Relaxed point defects in Ag2InGaO4 (P-3m1)

Each is one defect in a periodic cell, named by the atoms that it adds and removes. Nearby atoms may have rearranged, and its site needn't be the most stable one. Unless it was free, the lattice is the bulk crystal's, which may come from another functional.

One O vacancy (Ag24Ga12In12O47, charge +2), relaxed in r2SCAN:
95
Lattice="9.3859 5.4189 0 0 10.8379 0 0 0 12.581" pbc="T T T"
In 4.693 2.71 0.017
In 3.129 5.42 0.018
In 1.565 8.128 0.017
In 4.692 8.128 0.019
In 6.257 10.84 0.019
In 7.821 13.548 0.019
O 9.384 7.227 1.081
O 3.109 1.807 1.156
O 1.553 4.498 1.16
O 4.7 4.521 1.165
O 7.831 4.535 1.16
O -0.001 7.217 1.165
O 3.127 7.225 1.173
O 6.276 7.225 1.157
O 4.684 9.94 1.163
O 7.831 9.92 1.156
O 1.555 9.952 1.156
O 6.256 12.647 1.173
Ag 0.01 1.803 3.237
Ag 3.069 1.827 3.231
Ag 1.546 4.446 3.232
Ag 4.711 4.526 3.233
Ag 7.873 4.568 3.233
Ag 0 7.205 3.233
Ag 3.124 7.217 3.241
Ag 6.32 7.246 3.232
Ag 4.676 9.945 3.234
Ag 7.833 9.874 3.231
Ag 1.517 9.976 3.231
Ag 6.26 12.655 3.241
O 3.112 1.845 5.334
O 1.59 4.48 5.331
O 4.716 4.528 5.33
O -0.001 7.195 5.33
O 3.129 7.223 5.339
O 6.275 7.263 5.335
O 1.521 9.925 5.336
O 4.669 9.946 5.333
O 7.793 9.902 5.335
O 6.258 12.645 5.339
O 7.866 15.349 5.331
Ga 3.177 5.449 6.295
Ga 6.276 5.427 6.253
Ga 1.567 8.069 6.295
Ga 4.644 8.151 6.295
Ga 3.113 10.845 6.256
Ga 9.385 10.814 6.255
Ga 6.209 10.868 6.296
Ga 7.819 13.488 6.296
Ga 4.742 13.57 6.295
Ga 1.744 2.812 6.414
Ga 7.642 8.232 6.414
Ga 0.002 10.63 6.416
O 1.454 0.967 7.113
O 0 3.48 7.113
O 7.937 6.388 7.11
O 1.569 6.265 7.238
O 4.738 6.351 7.238
O 3.081 9.049 7.239
O 7.816 11.687 7.239
O 4.65 11.771 7.24
O 6.306 14.472 7.237
O 3.215 3.662 7.296
O 6.172 9.08 7.298
O 9.385 14.349 7.297
Ag 1.533 0.922 9.278
Ag 0 3.574 9.279
Ag 7.857 6.344 9.278
Ag 6.287 14.461 9.349
Ag 3.183 3.645 9.392
Ag 1.571 6.292 9.35
Ag 4.715 6.342 9.35
Ag -0.001 8.969 9.392
Ag 3.102 9.038 9.35
Ag 6.204 9.063 9.393
Ag 7.815 11.714 9.351
Ag 4.674 11.762 9.351
O 0.001 3.628 11.37
O 3.14 3.621 11.446
O 1.571 6.322 11.433
O 4.688 6.327 11.433
O 7.81 6.315 11.369
O -0.001 9.019 11.446
O 3.126 9.024 11.432
O 6.245 9.039 11.447
O 1.577 11.734 11.369
O 4.698 11.748 11.433
O 7.815 11.743 11.433
O 6.261 14.445 11.433
In 0 0.005 12.537
In 1.561 2.708 12.537
In 7.824 8.127 12.536
In 6.26 5.422 12.569
In 3.126 10.84 12.568
In 9.385 10.835 12.569

One O vacancy (Ag24Ga12In12O47, charge +1, atomic moments summing to 0.7 μB), relaxed in r2SCAN:
95
Lattice="9.3859 5.4189 0 0 10.8379 0 0 0 12.581" pbc="T T T"
In 4.694 2.709 0.013
In 3.128 5.42 0.014
In 1.566 8.129 0.013
In 4.692 8.128 0.014
In 6.258 10.84 0.014
In 7.82 13.548 0.014
O 0 1.808 1.143
O 3.119 1.803 1.146
O 1.555 4.51 1.148
O 7.823 4.528 1.148
O 6.266 7.221 1.148
O 1.563 9.945 1.147
O 7.829 9.93 1.148
O 4.699 4.52 1.16
O 0 7.219 1.159
O 3.127 7.225 1.168
O 4.685 9.94 1.158
O 6.257 12.646 1.168
Ag 3.08 1.818 3.228
Ag 1.546 4.458 3.229
Ag 4.706 4.525 3.235
Ag 7.864 4.561 3.23
Ag 0 7.21 3.234
Ag 3.125 7.221 3.242
Ag 6.31 7.239 3.23
Ag 4.679 9.944 3.235
Ag 7.835 9.885 3.231
Ag 1.532 9.969 3.23
Ag 6.258 12.653 3.242
Ag 0.004 1.804 3.381
O 3.135 1.835 5.334
O 1.594 4.503 5.334
O 4.711 4.526 5.332
O 0 7.2 5.331
O 3.128 7.225 5.34
O 6.252 7.254 5.337
O 1.541 9.91 5.337
O 4.676 9.944 5.334
O 7.79 9.924 5.338
O 6.258 12.646 5.34
O 7.846 15.333 5.335
Ga -0.001 5.4 6.256
Ga 3.165 5.446 6.295
Ga 6.27 5.425 6.256
Ga 1.567 8.08 6.295
Ga 4.654 8.145 6.295
Ga 3.117 10.843 6.257
Ga 6.221 10.866 6.295
Ga 7.82 13.5 6.295
Ga 4.732 13.564 6.294
Ga 1.712 2.792 6.361
Ga 7.673 8.212 6.364
Ga 0.001 10.664 6.364
O 1.467 0.958 7.123
O -0.001 3.496 7.123
O 7.921 6.378 7.123
O 1.564 6.283 7.246
O 4.724 6.34 7.246
O 3.097 9.044 7.244
O 7.821 11.704 7.246
O 4.663 11.761 7.245
O 6.29 14.466 7.244
O 3.189 3.648 7.282
O 0 8.959 7.285
O 6.197 9.067 7.285
Ag 1.533 0.923 9.28
Ag 0 3.576 9.281
Ag 1.566 6.304 9.348
Ag 4.707 6.334 9.348
Ag 7.854 6.342 9.282
Ag 3.112 9.036 9.346
Ag 7.819 11.724 9.348
Ag 4.681 11.754 9.347
Ag 6.275 14.459 9.346
Ag 3.162 3.634 9.379
Ag -0.001 8.993 9.381
Ag 6.224 9.052 9.381
O 0.001 3.62 11.38
O 3.132 3.615 11.443
O 1.571 6.326 11.428
O 4.687 6.325 11.428
O 7.816 6.319 11.381
O 0.001 9.028 11.444
O 3.131 9.024 11.426
O 6.255 9.033 11.444
O 1.572 11.738 11.379
O 4.701 11.745 11.427
O 7.816 11.746 11.428
O 6.257 14.444 11.427
In 0.001 0.013 12.565
In 1.554 2.704 12.564
In 0 5.418 12.564
In 6.258 5.42 12.564
In 7.833 8.123 12.565
In 3.127 10.839 12.562

One Ag vacancy (Ag23Ga12In12O48, charge -1), relaxed in r2SCAN:
95
Lattice="9.3859 5.4189 0 0 10.8379 0 0 0 12.581" pbc="T T T"
In 0.003 0.026 0.052
In 1.544 2.695 0.052
In 7.846 8.114 0.05
O 4.691 4.513 1.145
O 0.001 7.228 1.145
O 3.129 7.224 1.139
O 4.696 9.933 1.145
O 6.258 12.644 1.138
O 0.002 1.806 1.155
O 1.57 4.536 1.16
O 6.238 7.218 1.159
O 1.582 9.92 1.159
O 7.819 9.955 1.159
O 3.151 12.637 1.159
O 7.807 15.339 1.159
Ag 1.565 4.535 3.242
Ag 4.686 4.511 3.236
Ag 0 7.233 3.236
Ag 3.127 7.221 3.232
Ag 6.24 7.214 3.241
Ag 1.58 9.923 3.242
Ag 4.699 9.931 3.236
Ag 7.821 9.956 3.242
Ag 3.146 12.636 3.242
Ag 6.258 12.648 3.231
Ag 7.806 15.343 3.241
O 1.561 4.527 5.331
O 4.687 4.513 5.334
O 7.812 4.513 5.33
O -0.001 7.23 5.333
O 3.129 7.226 5.33
O 6.25 7.216 5.331
O 1.573 9.931 5.332
O 4.697 9.932 5.334
O 7.823 9.946 5.332
O 3.134 12.636 5.33
O 6.255 12.646 5.329
O 0 1.805 5.378
Ga 0 0.041 6.256
Ga 1.529 2.687 6.255
Ga 4.681 2.704 6.286
Ga -0.001 5.423 6.293
Ga 3.12 5.415 6.287
Ga 6.255 5.416 6.292
Ga 1.564 8.137 6.287
Ga 4.705 8.122 6.286
Ga 7.858 8.106 6.257
Ga 3.131 10.835 6.293
Ga 6.265 10.834 6.286
Ga 7.822 13.557 6.286
O 3.115 3.606 7.239
O 6.245 3.605 7.244
O 1.565 6.335 7.246
O 4.683 6.315 7.246
O 0 9.045 7.239
O 3.141 9.023 7.245
O 6.271 9.025 7.239
O 4.703 11.735 7.245
O 7.821 11.754 7.245
O 0 3.65 7.264
O 7.789 6.302 7.265
O 1.598 11.721 7.265
Ag 0.003 3.632 9.349
Ag 3.105 3.598 9.337
Ag 6.246 3.609 9.334
Ag 1.562 6.333 9.335
Ag 4.687 6.313 9.335
Ag 7.806 6.31 9.349
Ag 3.142 9.028 9.334
Ag 6.283 9.017 9.338
Ag 0.001 9.059 9.338
Ag 1.583 11.731 9.349
Ag 4.702 11.732 9.335
Ag 7.826 11.752 9.335
O 0.003 3.625 11.426
O 3.105 3.598 11.432
O 6.251 3.61 11.417
O 1.564 6.329 11.418
O 4.689 6.315 11.418
O 7.812 6.314 11.426
O 3.139 9.028 11.418
O 6.284 9.016 11.433
O 0.002 9.06 11.432
O 1.578 11.734 11.426
O 4.701 11.734 11.418
O 7.826 11.748 11.417
In 4.687 2.708 12.571
In 0.001 5.418 12.579
In 3.126 5.412 12.571
In 6.259 5.418 12.579
In 1.563 8.134 12.572
In 4.701 8.126 12.573
In 3.129 10.838 12.579
In 6.263 10.832 12.572
In 7.826 13.553 12.571

One Ga vacancy (Ag24Ga11In12O48, charge -3), relaxed in r2SCAN:
95
Lattice="9.3859 5.4189 0 0 10.8379 0 0 0 12.581" pbc="T T T"
In 0.004 0.002 -0.001
In 1.565 2.707 -0.001
In 3.133 5.42 -0.001
In 1.567 8.132 -0.001
O 0.003 1.802 1.15
O 1.568 4.516 1.148
O 4.697 4.517 1.148
O 0.002 7.225 1.138
O 3.13 7.226 1.15
O 6.26 7.226 1.138
O 1.563 9.938 1.15
O 4.695 9.936 1.148
O 7.824 9.934 1.149
O 3.133 12.646 1.139
O 6.261 12.645 1.149
O 7.829 15.356 1.147
Ag 3.141 1.815 3.23
Ag -0.001 7.211 3.229
Ag 6.246 7.231 3.23
Ag 7.783 15.329 3.25
Ag 0.003 1.852 3.253
Ag 1.566 4.515 3.257
Ag 4.695 4.517 3.257
Ag 3.127 7.228 3.258
Ag 1.605 9.914 3.253
Ag 4.693 9.936 3.257
Ag 7.823 9.932 3.257
Ag 6.26 12.644 3.257
O 3.164 1.83 5.287
O 7.554 4.362 5.256
O 1.577 4.542 5.335
O 4.661 4.516 5.334
O 3.138 7.201 5.336
O 6.215 7.245 5.286
O 9.385 7.531 5.259
O 1.824 9.784 5.261
O 4.721 9.934 5.334
O 7.805 9.959 5.334
O 6.239 12.618 5.334
O 9.383 12.599 5.286
Ga 1.54 2.667 6.288
Ga 4.691 2.709 6.289
Ga 3.126 5.418 6.289
Ga 6.305 5.42 6.287
Ga 4.692 8.128 6.289
Ga 7.846 8.087 6.29
Ga 1.538 8.17 6.287
Ga 3.078 10.837 6.29
Ga 6.256 10.837 6.288
Ga 9.384 10.838 6.288
Ga 7.845 13.59 6.287
O 3.142 3.639 7.244
O 1.577 6.296 7.244
O 4.662 6.322 7.242
O 6.242 9.056 7.243
O 4.721 11.741 7.243
O 7.805 11.715 7.242
O 1.829 1.056 7.32
O 7.559 6.473 7.317
O 3.168 9.01 7.29
O 9.385 9.076 7.29
O 9.385 14.144 7.318
O 6.218 14.426 7.289
Ag 1.605 0.928 9.326
Ag 0.004 3.627 9.346
Ag 3.127 3.614 9.321
Ag 1.564 6.327 9.321
Ag 4.697 6.321 9.32
Ag 7.787 6.343 9.323
Ag 0.001 8.988 9.324
Ag 3.143 9.026 9.346
Ag 6.261 9.028 9.321
Ag 4.692 11.74 9.321
Ag 7.821 11.743 9.319
Ag 6.247 14.442 9.345
O 0.004 3.614 11.437
O 3.131 3.613 11.43
O 1.569 6.324 11.429
O 4.697 6.322 11.428
O 7.83 6.32 11.427
O 0.004 9.037 11.428
O 3.133 9.031 11.437
O 6.262 9.032 11.429
O 1.564 11.739 11.428
O 4.696 11.74 11.429
O 7.825 11.742 11.427
O 6.26 14.45 11.436
In 0.002 5.419 12.579
In 6.263 5.419 12.578
In 4.695 8.128 12.579
In 7.828 8.126 12.579
In 3.128 10.838 12.579
In 6.261 10.839 12.579
In 4.698 13.548 12.579
In 7.825 13.55 12.578

One Ga vacancy (Ag24Ga11In12O48, charge -2, atomic moments summing to 1 μB), loosely relaxed in r2SCAN:
95
Lattice="9.3859 5.4189 0 0 10.8379 0 0 0 12.581" pbc="T T T"
In 3.136 5.422 -0.001
O 0.006 7.225 1.142
O 6.264 7.226 1.142
O 3.136 12.646 1.142
O 0.007 1.802 1.156
O 1.571 4.515 1.152
O 4.701 4.516 1.154
O 3.133 7.226 1.152
O 1.566 9.938 1.151
O 4.699 9.938 1.151
O 7.828 9.935 1.153
O 6.265 12.646 1.153
O 7.832 15.356 1.154
Ag 3.141 1.816 3.231
Ag 6.243 7.234 3.23
Ag 9.384 12.628 3.231
Ag 0 1.869 3.253
Ag 1.565 4.518 3.257
Ag 4.692 4.516 3.258
Ag 7.767 4.485 3.252
Ag 3.13 7.227 3.257
Ag 1.615 9.905 3.251
Ag 4.693 9.934 3.257
Ag 7.822 9.934 3.257
Ag 6.255 12.643 3.258
O 3.155 1.827 5.288
O 7.556 4.364 5.255
O 1.574 4.542 5.334
O 4.66 4.515 5.333
O 3.135 7.201 5.335
O 6.216 7.245 5.287
O 9.382 7.527 5.256
O 1.811 9.79 5.26
O 4.716 9.935 5.335
O 7.803 9.958 5.334
O 6.236 12.618 5.334
O 9.379 12.606 5.287
Ga 1.538 2.671 6.288
Ga 4.687 2.709 6.289
Ga 3.125 5.42 6.29
Ga 6.301 5.422 6.289
Ga 4.688 8.127 6.289
Ga 7.839 8.086 6.291
Ga 1.54 8.169 6.287
Ga 3.079 10.833 6.288
Ga 6.253 10.835 6.289
Ga 9.38 10.837 6.289
Ga 7.841 13.585 6.288
O 3.14 3.637 7.244
O 1.573 6.296 7.244
O 4.662 6.319 7.242
O 6.241 9.054 7.242
O 4.717 11.74 7.244
O 7.802 11.714 7.244
O 1.821 1.053 7.321
O 7.566 6.467 7.318
O 3.161 9.011 7.29
O 9.384 9.069 7.288
O 9.382 14.147 7.321
O 6.222 14.428 7.287
Ag 0.004 3.629 9.344
Ag 3.134 3.615 9.322
Ag 1.565 6.322 9.321
Ag 4.696 6.324 9.321
Ag 7.775 6.351 9.326
Ag 0.004 8.97 9.324
Ag 3.146 9.024 9.346
Ag 6.259 9.029 9.321
Ag 4.697 11.742 9.32
Ag 7.823 11.739 9.32
Ag 1.621 11.773 9.325
Ag 6.249 14.442 9.343
O 1.565 0.903 11.421
O 0.007 3.615 11.433
O 3.133 3.614 11.426
O 1.57 6.324 11.425
O 4.699 6.322 11.426
O 7.832 6.32 11.427
O 0.005 9.037 11.422
O 3.135 9.033 11.434
O 6.264 9.034 11.427
O 4.697 11.742 11.424
O 7.827 11.743 11.424
O 6.263 14.451 11.432
In 1.568 2.708 12.579
In 0.005 5.419 12.579
In 6.264 5.42 12.578
In 1.571 8.131 12.579
In 4.697 8.129 12.579
In 7.829 8.128 12.579
In 0.007 10.839 12.579
In 3.132 10.838 12.579
In 6.264 10.84 12.579
In 4.701 13.549 12.579
In 7.827 13.549 12.578

One In vacancy (Ag24Ga12In11O48, charge -3), loosely relaxed in r2SCAN:
95
Lattice="9.3859 5.4189 0 0 10.8379 0 0 0 12.581" pbc="T T T"
In 1.5 8.244 -0.001
In 3.001 10.848 -0.001
O 1.57 4.506 1.136
O 4.703 4.54 1.137
O 3.105 7.235 1.136
O 7.811 9.923 1.135
O 4.677 9.959 1.137
O 6.276 12.653 1.136
O 3.15 1.83 1.168
O -0.001 1.916 1.25
O 6.231 7.247 1.166
O 9.382 12.624 1.166
O 7.73 4.473 1.25
O 1.649 9.892 1.251
Ag 0.001 1.836 3.249
Ag 3.123 1.806 3.232
Ag 1.562 4.504 3.212
Ag 4.708 4.524 3.213
Ag 7.797 4.503 3.249
Ag 3.115 7.239 3.212
Ag 6.263 7.224 3.231
Ag 1.586 9.924 3.249
Ag 4.677 9.942 3.213
Ag 7.825 9.92 3.211
Ag 6.269 12.655 3.212
Ag 9.384 12.652 3.23
O 0.002 1.805 5.345
O 1.569 4.513 5.33
O 4.693 4.514 5.331
O 0.001 7.214 5.337
O 3.128 7.221 5.33
O 6.252 7.225 5.336
O 1.568 9.931 5.345
O 4.695 9.933 5.331
O 7.82 9.932 5.329
O 3.136 12.645 5.338
O 6.26 12.639 5.33
O 7.821 15.349 5.344
Ga 1.566 2.706 6.289
Ga 0.002 5.415 6.287
Ga 3.13 5.416 6.288
Ga 6.259 5.416 6.288
Ga 1.565 8.126 6.289
Ga 4.695 8.124 6.289
Ga 7.823 8.125 6.288
Ga 0.002 10.833 6.289
Ga 3.13 10.835 6.29
Ga 6.258 10.835 6.288
Ga 4.695 13.543 6.289
Ga 7.824 13.544 6.288
O 0.002 3.616 7.239
O 3.131 3.612 7.247
O 1.568 6.319 7.247
O 4.694 6.317 7.247
O 7.823 6.319 7.232
O 0.002 9.025 7.234
O 3.137 9.024 7.241
O 6.26 9.03 7.247
O 1.568 11.739 7.234
O 4.696 11.735 7.248
O 7.822 11.736 7.246
O 6.253 14.443 7.239
Ag 1.589 0.92 9.329
Ag 0.004 3.607 9.345
Ag 6.264 3.616 9.346
Ag 7.801 6.336 9.328
Ag 0.001 9.004 9.329
Ag 3.124 9.037 9.347
Ag 3.119 3.605 9.364
Ag 1.562 6.34 9.364
Ag 4.711 6.319 9.365
Ag 6.271 9.021 9.364
Ag 4.678 11.736 9.366
Ag 7.824 11.756 9.364
O 1.65 0.965 11.328
O 7.729 6.382 11.326
O 9.384 14.358 11.328
O 0 3.649 11.409
O 3.108 3.618 11.441
O 6.231 3.606 11.41
O 1.572 6.35 11.44
O 4.704 6.312 11.441
O 3.151 9.026 11.411
O 6.278 9.035 11.441
O 4.678 11.731 11.441
O 7.811 11.767 11.441
In 1.502 2.612 12.579
In 4.691 2.716 12.579
In 3.127 5.426 12.579
In 6.379 5.426 12.579
In 7.884 8.028 12.578
In 4.69 8.136 12.579
In 6.254 10.844 12.578
In 9.384 10.845 12.578
In 7.881 13.663 12.578

One In vacancy (Ag24Ga12In11O48, charge -2, atomic moments summing to 1 μB), relaxed in r2SCAN:
95
Lattice="9.3859 5.4189 0 0 10.8379 0 0 0 12.581" pbc="T T T"
In 1.504 2.622 -0.001
In 1.503 8.245 0.006
In 3.006 10.845 0.008
O 1.572 4.505 1.14
O 4.713 4.541 1.138
O 3.106 7.236 1.138
O 7.815 9.92 1.136
O 4.679 9.962 1.14
O 6.279 12.658 1.139
O 3.148 1.833 1.168
O 0 1.903 1.248
O 7.751 4.484 1.246
O 6.237 7.246 1.166
O 9.379 12.628 1.166
O 1.641 9.9 1.253
Ag 3.121 1.806 3.233
Ag 1.562 4.502 3.213
Ag 4.709 4.525 3.212
Ag 7.79 4.499 3.242
Ag -0.001 7.228 3.231
Ag 3.117 7.238 3.214
Ag 6.258 7.227 3.23
Ag 9.384 7.264 3.244
Ag 4.675 9.941 3.215
Ag 7.823 9.917 3.211
Ag 6.267 12.656 3.213
Ag 1.588 9.92 3.252
O 0.003 1.803 5.337
O 1.57 4.512 5.327
O 4.693 4.51 5.326
O 0.001 7.215 5.336
O 3.128 7.219 5.33
O 6.255 7.223 5.334
O 1.565 9.931 5.346
O 4.694 9.932 5.331
O 7.821 9.931 5.326
O 3.132 12.641 5.337
O 6.258 12.636 5.326
O 7.821 15.346 5.334
Ga 1.567 2.707 6.289
Ga 0.002 5.412 6.287
Ga 3.131 5.417 6.289
Ga 6.259 5.416 6.288
Ga 1.567 8.124 6.289
Ga 4.695 8.122 6.289
Ga 7.822 8.124 6.288
Ga 0.003 10.831 6.289
Ga 3.131 10.831 6.291
Ga 6.258 10.831 6.288
Ga 4.696 13.54 6.289
Ga 7.824 13.54 6.287
O 0.004 3.611 7.241
O 3.133 3.61 7.25
O 1.567 6.316 7.25
O 4.695 6.313 7.248
O 7.827 6.315 7.232
O 0.001 9.023 7.24
O 3.136 9.023 7.244
O 6.261 9.028 7.247
O 1.568 11.739 7.243
O 7.821 11.734 7.248
O 6.258 14.442 7.241
O 4.696 11.735 7.253
Ag 1.595 0.924 9.336
Ag 0.001 3.614 9.345
Ag 6.265 3.617 9.345
Ag 7.8 6.341 9.326
Ag 0.003 8.996 9.332
Ag 3.129 9.033 9.349
Ag 3.12 3.605 9.363
Ag 1.564 6.343 9.364
Ag 4.712 6.319 9.363
Ag 6.27 9.021 9.363
Ag 4.676 11.735 9.366
Ag 7.824 11.759 9.362
O 1.63 0.955 11.333
O 7.739 6.378 11.325
O 9.381 14.375 11.328
O 0.002 3.648 11.409
O 3.104 3.616 11.437
O 6.232 3.606 11.409
O 4.702 6.312 11.438
O 1.568 6.356 11.44
O 3.146 9.031 11.413
O 6.275 9.038 11.438
O 4.669 11.733 11.44
O 7.809 11.772 11.437
In 4.691 2.718 12.579
In 3.128 5.429 12.579
In 6.376 5.432 12.57
In 7.878 8.034 12.57
In 4.691 8.137 12.579
In 6.253 10.844 12.578
In 9.385 10.846 12.578
In 7.876 13.658 12.577

One interstitial O atom (Ag24Ga12In12O49, charge -2), loosely relaxed in r2SCAN:
97
Lattice="9.3859 5.4189 0 0 10.8379 0 0 0 12.581" pbc="T T T"
In 4.689 2.714 0.038
In 0.002 5.429 0.036
In 3.125 5.422 0.02
In 4.699 8.139 0.049
In 6.257 10.843 0.019
O -0.001 1.834 1.071
O 3.114 1.807 1.15
O 7.804 4.514 1.064
O 6.275 7.223 1.149
O 1.583 9.931 1.06
O 9.385 12.668 1.145
O 1.569 4.516 1.161
O 4.695 4.533 1.157
O 3.118 7.228 1.163
O 7.817 9.937 1.158
O 4.693 9.955 1.168
O 6.268 12.649 1.155
Ag 7.555 4.385 3.205
Ag 9.385 7.488 3.215
Ag 1.846 9.8 3.211
Ag 9.381 12.691 3.249
Ag 3.093 1.792 3.254
Ag 1.566 4.54 3.267
Ag 4.661 4.505 3.266
Ag 3.149 7.203 3.266
Ag 6.288 7.207 3.252
Ag 4.736 9.927 3.27
Ag 7.824 9.965 3.264
Ag 6.235 12.626 3.264
O 0.011 10.812 3.892
O 6.233 7.234 5.343
O 9.384 12.613 5.339
O 3.153 12.655 5.345
O 7.556 4.369 5.381
O 4.64 4.496 5.371
O 1.574 4.553 5.372
O 3.164 7.185 5.365
O 9.385 7.483 5.391
O 1.825 9.789 5.404
O 4.747 9.915 5.37
O 7.813 9.972 5.368
O 6.221 12.603 5.369
Ga 0 10.818 5.78
Ga 1.555 2.724 6.332
Ga -0.001 5.442 6.309
Ga 3.128 5.413 6.311
Ga 6.238 5.391 6.329
Ga 1.594 8.12 6.325
Ga 4.719 8.109 6.314
Ga 7.831 8.143 6.328
Ga 3.148 10.812 6.335
Ga 6.26 10.832 6.311
Ga 4.667 13.529 6.312
Ga 7.79 13.539 6.319
O 7.818 6.313 7.174
O 1.575 11.744 7.182
O 9.379 14.457 7.155
O 3.103 3.609 7.29
O 0 3.706 7.33
O 1.577 6.344 7.282
O 4.707 6.293 7.286
O 3.23 8.967 7.341
O 6.287 9.026 7.287
O 4.679 11.71 7.286
O 7.812 11.757 7.284
O 6.166 14.391 7.335
Ag 9.384 14.499 9.25
Ag 1.534 0.89 9.264
Ag 7.855 6.304 9.26
Ag 3.111 3.605 9.364
Ag 6.198 3.578 9.376
Ag 0.002 3.679 9.374
Ag 1.569 6.349 9.36
Ag 4.708 6.313 9.365
Ag 3.2 8.993 9.383
Ag 6.278 9.027 9.364
Ag 4.675 11.727 9.364
Ag 7.823 11.765 9.36
O 1.572 0.917 11.365
O 3.14 3.623 11.442
O 6.226 3.6 11.431
O 0.003 3.656 11.43
O 1.566 6.318 11.442
O 4.683 6.339 11.449
O 7.817 6.336 11.363
O 0.001 9.032 11.356
O 3.165 9.019 11.438
O 6.247 9.043 11.445
O 7.823 11.736 11.441
O 4.704 11.754 11.444
In 6.262 5.429 12.545
In 1.557 8.136 12.546
In 7.822 8.135 12.547
In 3.128 10.85 12.549
In 7.829 13.557 12.544
In 0.002 0.005 12.551
In 1.567 2.715 12.55

One interstitial O atom (Ag24Ga12In12O49, charge -1, atomic moments summing to 0.9 μB), loosely relaxed in r2SCAN:
97
Lattice="9.3859 5.4189 0 0 10.8379 0 0 0 12.581" pbc="T T T"
In 0.005 0.016 0.004
In 4.698 2.727 0.044
In 0.005 5.44 0.035
In 3.132 5.438 0.023
In 4.699 8.146 0.046
In 6.263 10.858 0.022
O 0.005 1.844 1.091
O 7.801 4.523 1.118
O 1.593 9.945 1.115
O 3.121 1.82 1.156
O 1.574 4.526 1.16
O 4.698 4.543 1.172
O 3.122 7.244 1.173
O 6.276 7.237 1.154
O 0.004 7.258 1.153
O 7.821 9.945 1.159
O 4.697 9.965 1.172
O 6.273 12.662 1.175
Ag 3.127 1.82 3.248
Ag 0.018 2.016 3.209
Ag 7.512 4.395 3.231
Ag 6.259 7.232 3.247
Ag 1.867 9.843 3.23
Ag 9.383 12.643 3.245
Ag 1.56 4.522 3.259
Ag 4.632 4.509 3.265
Ag 3.14 7.199 3.263
Ag 4.744 9.942 3.265
Ag 7.829 9.937 3.257
Ag 6.244 12.608 3.262
O 9.362 16.059 3.842
O 6.231 7.226 5.335
O 3.15 12.648 5.338
O 9.381 12.613 5.335
O 0.004 1.969 5.357
O 7.579 4.397 5.352
O 1.567 4.531 5.361
O 4.642 4.497 5.362
O 3.148 7.193 5.357
O 1.792 9.832 5.357
O 4.736 9.917 5.361
O 7.815 9.948 5.358
O 6.232 12.608 5.355
Ga 9.378 16.221 5.862
Ga 1.555 2.707 6.32
Ga 3.117 5.407 6.311
Ga 6.222 5.399 6.327
Ga 1.587 8.117 6.309
Ga 4.708 8.111 6.309
Ga 7.83 8.124 6.314
Ga 3.155 10.821 6.332
Ga 6.262 10.824 6.31
Ga 9.384 10.84 6.302
Ga 4.672 13.53 6.311
Ga 7.793 13.53 6.312
O 9.382 14.471 7.141
O 7.815 6.301 7.173
O 1.574 11.727 7.185
O 3.106 3.602 7.28
O 1.564 6.333 7.272
O 4.693 6.298 7.279
O 3.192 8.984 7.312
O 6.278 9.017 7.277
O 9.383 9.08 7.3
O 4.691 11.717 7.28
O 7.816 11.748 7.272
O 6.19 14.401 7.312
Ag 1.537 0.887 9.276
Ag 7.856 6.302 9.27
Ag 0.002 9.091 9.259
Ag 3.121 3.609 9.363
Ag 6.216 3.589 9.372
Ag 0.002 3.659 9.36
Ag 1.563 6.342 9.358
Ag 4.701 6.322 9.365
Ag 3.175 9.007 9.372
Ag 6.267 9.028 9.36
Ag 4.689 11.741 9.365
Ag 7.828 11.759 9.358
O 1.569 0.916 11.383
O 3.147 3.634 11.445
O 6.24 3.616 11.438
O 0.006 3.659 11.425
O 1.569 6.333 11.442
O 4.69 6.348 11.449
O 7.827 6.334 11.382
O 3.157 9.036 11.439
O 0.005 9.052 11.383
O 6.249 9.054 11.444
O 4.707 11.768 11.449
O 7.828 11.752 11.442
In 1.569 2.724 12.554
In 6.263 5.438 12.562
In 1.567 8.149 12.563
In 7.828 8.143 12.552
In 3.132 10.859 12.562
In 7.828 13.567 12.562
